Relaxed crystal structures

Mo4Ir5Ge (P4/mmm), relaxed in r2SCAN:
{"group": "P4/mmm", "cell": {"a": 2.794, "c": 19.64}, "sites": [["Mo", "2g", 0, 0, 0.3144], ["Mo", "2h", 0.5, 0.5, 0.0988], ["Ir", "1a", 0, 0, 0], ["Ir", "2g", 0, 0, 0.1898], ["Ir", "2h", 0.5, 0.5, 0.4111], ["Ge", "1b", 0, 0, 0.5]]}

Mo4Ir5Ge (P21/m), relaxed in r2SCAN:
{"group": "P2_1/m", "cell": {"a": 7.311, "b": 4.418, "c": 9.578, "beta": 108.2}, "sites": [["Mo", "2e", 0.1071, 0.25, 0.069], ["Mo", "2e", 0.2929, 0.25, 0.8682], ["Mo", "2e", 0.508, 0.25, 0.6686], ["Mo", "2e", 0.6953, 0.25, 0.4689], ["Ge", "2e", 0.9194, 0.25, 0.2811], ["Ir", "2e", 0.5033, 0.25, 0.1675], ["Ir", "2e", 0.7005, 0.25, 0.968], ["Ir", "2e", 0.9082, 0.25, 0.7714], ["Ir", "2e", 0.1108, 0.25, 0.5757], ["Ir", "2e", 0.3076, 0.25, 0.3722]]}

Mo4Ir5Ge (Pmma), relaxed in r2SCAN:
{"group": "Pmma", "cell": {"a": 4.427, "b": 2.784, "c": 23.75}, "sites": [["Ge", "2e", 0.25, 0, 0.0417], ["Mo", "2e", 0.25, 0, 0.2312], ["Mo", "2e", 0.25, 0, 0.4332], ["Mo", "2e", 0.25, 0, 0.6357], ["Mo", "2e", 0.25, 0, 0.8381], ["Ir", "2f", 0.25, 0.5, 0.1313], ["Ir", "2f", 0.25, 0.5, 0.3328], ["Ir", "2f", 0.25, 0.5, 0.5356], ["Ir", "2f", 0.25, 0.5, 0.7383], ["Ir", "2f", 0.25, 0.5, 0.9468]]}

Mo4Ir5Ge (P21/m), relaxed in r2SCAN:
{"group": "P2_1/m", "cell": {"a": 4.861, "b": 4.42, "c": 13.748, "beta": 92.34}, "sites": [["Ge", "2e", 0.2108, 0.25, -0.0118], ["Mo", "2e", 0.1414, 0.25, 0.2015], ["Mo", "2e", 0.156, 0.25, 0.3974], ["Mo", "2e", 0.1813, 0.25, 0.6], ["Mo", "2e", 0.2062, 0.25, 0.795], ["Ir", "2e", 0.6299, 0.25, 0.1033], ["Ir", "2e", 0.6519, 0.25, 0.3015], ["Ir", "2e", 0.6728, 0.25, 0.5014], ["Ir", "2e", 0.7025, 0.25, 0.7019], ["Ir", "2e", 0.7333, 0.25, 0.9056]]}

Mo4Ir5Ge (Amm2), relaxed in r2SCAN:
{"group": "Amm2", "cell": {"a": 4.403, "b": 2.777, "c": 48.425}, "sites": [["Ge", "2a", 0, 0, 0], ["Ir", "2b", 0.5, 0, 0.0302], ["Mo", "2a", 0, 0, 0.5476], ["Mo", "2b", 0.5, 0, 0.5797], ["Ir", "2a", 0, 0, 0.0956], ["Ir", "2b", 0.5, 0, 0.1307], ["Mo", "2a", 0, 0, 0.6465], ["Mo", "2b", 0.5, 0, 0.6786], ["Ir", "2a", 0, 0, 0.1962], ["Ge", "2b", 0.5, 0, 0.2263], ["Ir", "2a", 0, 0, 0.2542], ["Mo", "2b", 0.5, 0, 0.7734], ["Ir", "2a", 0, 0, 0.8047], ["Ir", "2b", 0.5, 0, 0.3208], ["Mo", "2a", 0, 0, 0.3536], ["Ir", "2b", 0.5, 0, 0.8706], ["Ir", "2a", 0, 0, 0.9046], ["Mo", "2b", 0.5, 0, 0.42], ["Mo", "2a", 0, 0, 0.4525], ["Ir", "2b", 0.5, 0, 0.9699]]}

Mo4Ir5Ge (P21), relaxed in r2SCAN:
{"group": "P2_1", "cell": {"a": 6.569, "b": 5.531, "c": 33.015, "beta": 93.71}, "sites": [["Ir", "2a", 0.987, 0.005, 0.9916], ["Ir", "2a", 0.5093, 0.0207, 0.9916], ["Ge", "2a", 0.2604, 0.8166, 0.0362], ["Ge", "2a", 0.7654, 0.7626, 0.0443], ["Ge", "2a", 0.0135, 0.2171, 0.0656], ["Ge", "2a", 0.5379, 0.2206, 0.0606], ["Ir", "2a", 0.3125, -0.005, 0.1032], ["Ir", "2a", 0.3037, 0.5028, 0.0965], ["Ir", "2a", 0.7576, -0.0014, 0.1102], ["Ir", "2a", 0.7552, 0.5026, 0.1127], ["Mo", "2a", 0.0774, 0.2514, 0.1483], ["Mo", "2a", 0.0729, 0.7474, 0.1478], ["Mo", "2a", 0.502, 0.2601, 0.1613], ["Mo", "2a", 0.5017, 0.738, 0.1614], ["Ir", "2a", 0.8184, -0.0012, 0.1962], ["Ir", "2a", 0.8206, 0.5, 0.1972], ["Ir", "2a", 0.2409, -0.0008, 0.2113], ["Ir", "2a", 0.2422, 0.5004, 0.2109], ["Mo", "2a", 0.5654, 0.2491, 0.2449], ["Mo", "2a", 0.5661, 0.7503, 0.2451], ["Mo", "2a", 0.9865, 0.2477, 0.2615], ["Mo", "2a", 0.9864, 0.7516, 0.2616], ["Ir", "2a", 0.3092, -0.0002, 0.2953], ["Ir", "2a", 0.3097, 0.4995, 0.295], ["Ir", "2a", 0.7321, -0.0002, 0.3098], ["Ir", "2a", 0.7311, 0.4999, 0.3097], ["Mo", "2a", 0.0546, 0.2496, 0.3437], ["Mo", "2a", 0.0548, 0.7499, 0.3437], ["Mo", "2a", 0.4755, 0.2496, 0.3599], ["Mo", "2a", 0.4756, 0.7497, 0.3599], ["Ir", "2a", 0.7981, -0.0003, 0.3939], ["Ir", "2a", 0.7982, 0.4997, 0.3939], ["Ir", "2a", 0.2218, -0.0003, 0.4085], ["Ir", "2a", 0.2213, 0.4997, 0.4086], ["Mo", "2a", 0.5442, 0.2497, 0.4425], ["Mo", "2a", 0.5439, 0.7497, 0.4425], ["Mo", "2a", 0.9656, 0.2495, 0.4586], ["Mo", "2a", 0.9657, 0.7498, 0.4586], ["Ir", "2a", 0.2879, -0.0003, 0.4927], ["Ir", "2a", 0.2881, 0.4996, 0.4928]]}

Mo4Ir5Ge (P1), relaxed in r2SCAN:
{"group": "P1", "cell": {"a": 4.827, "b": 4.447, "c": 55.341, "alpha": 89.91, "beta": 89.92, "gamma": 90.15}, "sites": [["Ir", "1a", 0.672, 0.25, 0], ["Ir", "1a", 0.3335, 0.741, -0.0033], ["Ir", "1a", 0.8229, 0.7596, 0.0257], ["Ge", "1a", 0.15, 0.2266, 0.0172], ["Ir", "1a", 0.5137, 0.2225, 0.0509], ["Ge", "1a", 0.3309, 0.7187, 0.0422], ["Ir", "1a", 0.0427, 0.4917, 0.0795], ["Ge", "1a", 0.9307, 0.99, 0.0679], ["Ir", "1a", 0.3416, 0.9999, 0.1009], ["Ge", "1a", 0.5485, 0.4942, 0.093], ["Ir", "1a", 0.7971, 0.7539, 0.1297], ["Ge", "1a", -0.0106, 0.2576, 0.1248], ["Ir", "1a", 0.4724, 0.2455, 0.1473], ["Ge", "1a", 0.2835, 0.746, 0.1428], ["Ge", "1a", 0.1956, 0.2641, 0.1831], ["Ge", "1a", 0.7691, 0.7613, 0.1752], ["Ir", "1a", 0.7086, 0.2626, 0.1973], ["Ir", "1a", 0.347, 0.7635, 0.2028], ["Mo", "1a", 0.1814, 0.2619, 0.2287], ["Mo", "1a", 0.8419, 0.7608, 0.227], ["Ir", "1a", 0.6882, 0.2609, 0.2504], ["Ir", "1a", 0.3386, 0.761, 0.2518], ["Mo", "1a", 0.1808, 0.2609, 0.2764], ["Mo", "1a", 0.8426, 0.7604, 0.2756], ["Ir", "1a", 0.6856, 0.2602, 0.3007], ["Ir", "1a", 0.3375, 0.7602, 0.3011], ["Mo", "1a", 0.1829, 0.2592, 0.3263], ["Mo", "1a", 0.8395, 0.7604, 0.326], ["Ir", "1a", 0.6865, 0.2595, 0.3507], ["Ir", "1a", 0.3346, 0.7592, 0.3509], ["Mo", "1a", 0.1804, 0.2581, 0.3756], ["Mo", "1a", 0.84, 0.7594, 0.3757], ["Ir", "1a", 0.685, 0.2585, 0.4005], ["Ir", "1a", 0.3345, 0.7581, 0.4006], ["Mo", "1a", 0.1807, 0.257, 0.4255], ["Mo", "1a", 0.8381, 0.7585, 0.4254], ["Ir", "1a", 0.6849, 0.2575, 0.4504], ["Ir", "1a", 0.3332, 0.7571, 0.4504], ["Mo", "1a", 0.1791, 0.2561, 0.4753], ["Mo", "1a", 0.8378, 0.7576, 0.4753], ["Ir", "1a", 0.6838, 0.2566, 0.5001], ["Ir", "1a", 0.3325, 0.7561, 0.5001], ["Mo", "1a", 0.1788, 0.2551, 0.525], ["Mo", "1a", 0.8369, 0.7566, 0.525], ["Ir", "1a", 0.6829, 0.2556, 0.5499], ["Ir", "1a", 0.3317, 0.7551, 0.5499], ["Mo", "1a", 0.1777, 0.2541, 0.5749], ["Mo", "1a", 0.8362, 0.7556, 0.5749], ["Ir", "1a", 0.6825, 0.2546, 0.5997], ["Ir", "1a", 0.3308, 0.7542, 0.5997], ["Mo", "1a", 0.1771, 0.2531, 0.6245], ["Mo", "1a", 0.8354, 0.7547, 0.6246], ["Ir", "1a", 0.6813, 0.2536, 0.6495], ["Ir", "1a", 0.3302, 0.7532, 0.6495], ["Mo", "1a", 0.1764, 0.2521, 0.6745], ["Mo", "1a", 0.8346, 0.7538, 0.6744], ["Ir", "1a", 0.6809, 0.2527, 0.6993], ["Ir", "1a", 0.3293, 0.7522, 0.6993], ["Mo", "1a", 0.1755, 0.251, 0.7241], ["Mo", "1a", 0.8338, 0.7529, 0.7242], ["Ir", "1a", 0.6799, 0.2518, 0.7491], ["Ir", "1a", 0.3287, 0.7512, 0.7491], ["Mo", "1a", 0.1751, 0.25, 0.774], ["Mo", "1a", 0.833, 0.752, 0.774], ["Ir", "1a", 0.6792, 0.2508, 0.7989], ["Ir", "1a", 0.3279, 0.7502, 0.7989], ["Mo", "1a", 0.1736, 0.2489, 0.8238], ["Mo", "1a", 0.8328, 0.751, 0.8237], ["Ir", "1a", 0.6786, 0.2498, 0.8488], ["Ir", "1a", 0.3274, 0.7492, 0.8486], ["Mo", "1a", 0.1745, 0.2477, 0.8732], ["Mo", "1a", 0.8308, 0.7502, 0.8738], ["Ir", "1a", 0.6765, 0.2488, 0.8988], ["Ir", "1a", 0.3269, 0.748, 0.8983], ["Mo", "1a", 0.1717, 0.2466, 0.923], ["Mo", "1a", 0.8324, 0.7491, 0.9233], ["Ir", "1a", 0.6764, 0.2482, 0.949], ["Ir", "1a", 0.3264, 0.7474, 0.9477], ["Mo", "1a", 0.1684, 0.2461, 0.9706], ["Mo", "1a", 0.8268, 0.7492, 0.9743]]}

Mo4Ir5Ge (Cmcm), relaxed in r2SCAN:
{"group": "Cmcm", "cell": {"a": 2.772, "b": 47.905, "c": 4.443}, "sites": [["Mo", "4c", 0, 0.017, 0.25], ["Mo", "4c", 0, 0.2087, 0.25], ["Mo", "4c", 0, 0.8582, 0.25], ["Mo", "4c", 0, 0.9161, 0.25], ["Ir", "4c", 0, 0.3081, 0.25], ["Ir", "4c", 0, 0.4672, 0.25], ["Ir", "4c", 0, 0.5667, 0.25], ["Ir", "4c", 0, 0.659, 0.25], ["Ir", "4c", 0, 0.7579, 0.25], ["Ge", "4c", 0, 0.1129, 0.25]]}

Mo4Ir5Ge (P2/m), no spin, relaxed in r2SCAN:
{"group": "P2/m", "cell": {"a": 6.575, "b": 2.78, "c": 32.207, "beta": 94.76}, "sites": [["Ir", "2m", 0.7313, 0, -0.006], ["Ge", "2n", 0.0169, 0.5, 0.0442], ["Ge", "2n", 0.4825, 0.5, 0.0574], ["Ir", "2m", 0.7859, 0, 0.0858], ["Ir", "2m", 0.2196, 0, 0.1022], ["Mo", "2n", 0.552, 0.5, 0.1403], ["Mo", "2n", 0.9641, 0.5, 0.1526], ["Ir", "2m", 0.2909, 0, 0.1879], ["Ir", "2m", 0.7177, 0, 0.2046], ["Mo", "2n", 0.0468, 0.5, 0.2391], ["Mo", "2n", 0.4612, 0.5, 0.2545], ["Ir", "2m", 0.7887, 0, 0.2901], ["Ir", "2m", 0.2146, 0, 0.3051], ["Mo", "2n", 0.5424, 0.5, 0.3402], ["Mo", "2n", 0.9618, 0.5, 0.3561], ["Ir", "2m", 0.2883, 0, 0.3913], ["Ir", "2m", 0.7142, 0, 0.4062], ["Mo", "2n", 0.0409, 0.5, 0.4415], ["Mo", "2n", 0.4611, 0.5, 0.4574], ["Ir", "2m", 0.7872, 0, 0.4925]]}

Mo4Ir5Ge (P21/c), relaxed in r2SCAN:
{"group": "P2_1/c", "cell": {"a": 48.706, "b": 4.436, "c": 5.528, "beta": 94.6}, "sites": [["Ge", "4e", 0.016, 0.924, 0.2192], ["Ir", "4e", 0.0374, 0.081, -0.1509], ["Ge", "4e", 0.0674, 0.7079, 0.0693], ["Mo", "4e", 0.0956, 0.2621, 0.5883], ["Ir", "4e", 0.1127, 0.7499, -0.1525], ["Ir", "4e", 0.1456, 0.2486, -0.1245], ["Mo", "4e", 0.1615, 0.75, 0.6367], ["Mo", "4e", 0.1953, 0.25, 0.6593], ["Ir", "4e", 0.2105, 0.7504, -0.0794], ["Ir", "4e", 0.2453, 0.2501, -0.0549], ["Mo", "4e", 0.2606, 0.7499, 0.7061], ["Mo", "4e", 0.2945, 0.25, 0.7297], ["Ir", "4e", 0.3097, 0.7501, -0.0095], ["Ir", "4e", 0.3445, 0.25, 0.0151], ["Mo", "4e", 0.3597, 0.75, 0.7759], ["Mo", "4e", 0.3938, 0.25, 0.7999], ["Ir", "4e", 0.4089, 0.7501, 0.0606], ["Ir", "4e", 0.4428, 0.25, 0.0846], ["Mo", "4e", 0.4592, 0.7499, 0.8462], ["Ir", "4e", 0.4923, 0.25, 0.8696]]}

MoIr (P4/mmm), no spin, relaxed in r2SCAN:
{"group": "P4/mmm", "cell": {"a": 2.751, "c": 3.897}, "sites": [["Mo", "1a", 0, 0, 0], ["Ir", "1d", 0.5, 0.5, 0.5]]}

MoIr (I41/amd), no spin, relaxed in r2SCAN:
{"group": "I4_1/amd", "origin": 1, "cell": {"a": 3.892, "c": 7.828}, "sites": [["Mo", "4a", 0, 0, 0], ["Ir", "4b", 0, 0, 0.5]]}

Mo4Ir5Ge (Pmc21), relaxed in r2SCAN:
{"group": "Pmc2_1", "cell": {"a": 3.869, "b": 56.402, "c": 5.511}, "sites": [["Ir", "2a", 0, 0.9958, 0.0071], ["Ge", "2b", 0.5, 0.0164, 0.8144], ["Ge", "2a", 0, 0.0367, 0.2014], ["Ir", "2b", 0.5, 0.0487, 0.5063], ["Ir", "2b", 0.5, 0.0581, 0.0001], ["Ge", "2a", 0, 0.0712, 0.7117], ["Ge", "2b", 0.5, 0.0883, 0.3117], ["Ir", "2a", 0, 0.1084, -0.0046], ["Ir", "2a", 0, 0.1106, 0.5], ["Mo", "2b", 0.5, 0.1338, 0.245], ["Mo", "2b", 0.5, 0.1333, 0.753], ["Ir", "2a", 0, 0.1579, -0.0029], ["Ir", "2a", 0, 0.1586, 0.4992], ["Mo", "2b", 0.5, 0.182, 0.2483], ["Mo", "2b", 0.5, 0.1815, 0.7471], ["Ir", "2a", 0, 0.2066, -0.0024], ["Ir", "2a", 0, 0.2068, 0.4978], ["Mo", "2b", 0.5, 0.2313, 0.248], ["Mo", "2b", 0.5, 0.2313, 0.748], ["Ir", "2a", 0, 0.2556, -0.0021], ["Ir", "2a", 0, 0.2557, 0.4981], ["Mo", "2b", 0.5, 0.2799, 0.2481], ["Mo", "2b", 0.5, 0.2799, 0.7479], ["Ir", "2a", 0, 0.3045, -0.0019], ["Ir", "2a", 0, 0.3045, 0.4982], ["Mo", "2b", 0.5, 0.329, 0.2481], ["Mo", "2b", 0.5, 0.3289, 0.7482], ["Ir", "2a", 0, 0.3534, -0.002], ["Ir", "2a", 0, 0.3534, 0.498], ["Mo", "2b", 0.5, 0.3778, 0.2481], ["Mo", "2b", 0.5, 0.3778, 0.748], ["Ir", "2a", 0, 0.4022, -0.002], ["Ir", "2a", 0, 0.4022, 0.4981], ["Mo", "2b", 0.5, 0.4267, 0.2481], ["Mo", "2b", 0.5, 0.4267, 0.7481], ["Ir", "2a", 0, 0.4511, -0.0019], ["Ir", "2a", 0, 0.4511, 0.4981], ["Mo", "2b", 0.5, 0.4756, 0.2481], ["Mo", "2b", 0.5, 0.4756, 0.7481], ["Ir", "2a", 0, 0.5, -0.0019]]}

Mo4Ir5Ge (C2/m), relaxed in r2SCAN:
{"group": "C2/m", "cell": {"a": 32.364, "b": 2.782, "c": 6.603, "beta": 96.82}, "sites": [["Mo", "4i", 0.0422, 0, 0.0022], ["Mo", "4i", 0.0582, 0, 0.5996], ["Mo", "4i", 0.1431, 0, 0.605], ["Mo", "4i", 0.1595, 0, 0.2052], ["Ir", "4i", 0.2917, 0, 0.5044], ["Ir", "4i", 0.3071, 0, 0.0943], ["Ir", "4i", 0.3921, 0, 0.103], ["Ir", "4i", 0.4059, 0, 0.6962], ["Ir", "4i", 0.4922, 0, 0.7047], ["Ge", "4i", 0.2514, 0, 0.7953]]}
